Relaxed point defects in CNb2As (P63/mmc)

Each is one defect in a periodic cell, named by the atoms that it adds and removes. Nearby atoms may have rearranged, and its site needn't be the most stable one. Unless it was free, the lattice is the bulk crystal's, which may come from another functional.

One interstitial H atom (As6C6HNb12), relaxed in r2SCAN with the lattice free:
25
Lattice="-5.0137 -2.8947 0 5.0137 -2.8947 0 0 0 11.9517" pbc="T T T"
C 0 -5.771 0.175
Nb -3.33 -3.849 1.12
Nb 0 -3.827 1.12
Nb 3.33 -3.849 1.12
As -1.668 -4.809 2.986
As 1.667 -4.809 2.986
As 0 -1.907 2.986
Nb -3.337 -3.844 4.84
Nb 0 -3.835 4.84
Nb 3.337 -3.844 4.84
C 0 -5.771 5.953
C -1.671 -2.877 5.965
C 1.671 -2.877 5.965
Nb -1.663 -4.811 7.083
Nb 1.663 -4.811 7.083
Nb 0 -1.902 7.083
As -3.307 -3.862 8.924
As 3.306 -3.862 8.924
As 0 -3.8 8.924
H 0 -5.771 10.124
Nb -1.645 -4.821 10.811
Nb 1.645 -4.821 10.811
Nb 0 -1.882 10.811
C -1.671 -2.877 11.931
C 1.671 -2.877 11.931
